Relaxed surfaces of In2Ga3P3S3 (Cm)

Miller indices refer to the conventional cell with roughly a = 6.8 Å, b = 11.8 Å, c = 6.8 Å, beta = 109.5°. A slab's termination, or an adsorbate's site, needn't be the most stable one. Unless it was free, the lattice is the bulk crystal's, which may come from another functional.

A (010) slab (6 Ga, 4 In, 6 P and 6 S atoms), relaxed in r2SCAN:
22
Lattice="6.6923 0 0 -2.3216 6.4746 0 0 0 24.028" pbc="T T F"
S 1.956 1.257 6.397
P 4.608 3.953 7.022
Ga 2.542 3.031 7.54
In -2.118 6.44 7.509
P 5.142 0.849 9.013
Ga 5.547 3.133 9.032
S 1.124 3.954 9.129
S 2.176 0.879 10.873
In 6.463 0.051 10.972
P 4.44 3.971 11.038
Ga 2.195 3.187 11.064
Ga 5.541 3.187 12.964
P 1.093 3.971 12.99
In 3.116 0.051 13.056
S 5.522 0.879 13.155
S 4.471 3.954 14.9
P 1.796 0.849 15.015
Ga 2.201 3.133 14.996
Ga -0.805 3.031 16.488
In 1.229 6.44 16.519
P 1.262 3.953 17.006
S 5.302 1.257 17.631

A (010) slab with CO added as an adsorbate (1 C, 6 Ga, 4 In, 1 O, 6 P and 6 S atoms), relaxed in r2SCAN with the first 11 atoms held:
24
Lattice="6.6923 0 0 -2.3216 6.4746 0 0 0 24.028" pbc="T T F"
S 1.956 1.257 5.147
P 4.608 3.953 5.772
Ga 2.542 3.031 6.29
In -2.118 6.44 6.259
P 5.142 0.849 7.763
Ga 5.547 3.133 7.782
S 1.124 3.954 7.879
S 2.176 0.879 9.623
In 6.463 0.051 9.722
Ga 2.195 3.187 9.814
P 4.44 3.971 9.788
Ga 5.538 3.184 11.715
P 1.087 3.976 11.736
In 3.119 0.058 11.806
S 5.531 0.879 11.91
S 4.455 3.985 13.617
Ga 2.191 3.145 13.736
P 1.816 0.856 13.783
In 3.627 0.015 15.238
Ga -0.878 3.214 15.334
P 1.287 4.007 15.739
S 5.425 1.246 16.314
C 4.743 4.352 17.004
O 4.445 4.677 18.037

A (010) slab with CO added as an adsorbate (1 C, 6 Ga, 4 In, 1 O, 6 P and 6 S atoms), relaxed in r2SCAN with the first 11 atoms held:
24
Lattice="6.6923 0 0 -2.3216 6.4746 0 0 0 24.028" pbc="T T F"
S 1.956 1.257 5.147
P 4.608 3.953 5.772
Ga 2.542 3.031 6.29
In -2.118 6.44 6.259
P 5.142 0.849 7.763
Ga 5.547 3.133 7.782
S 1.124 3.954 7.879
S 2.176 0.879 9.623
In 6.463 0.051 9.722
Ga 2.195 3.187 9.814
P 4.44 3.971 9.788
Ga 5.541 3.186 11.711
P 1.092 3.973 11.742
In 3.123 0.053 11.807
S 5.523 0.88 11.903
P 1.772 0.842 13.74
Ga 2.19 3.12 13.742
S 4.468 3.931 13.659
Ga -0.814 2.979 15.226
In 1.093 6.432 15.37
P 1.239 3.918 15.756
S 5.289 1.216 16.383
C 2.101 0.585 17.554
O 1.751 0.89 18.577
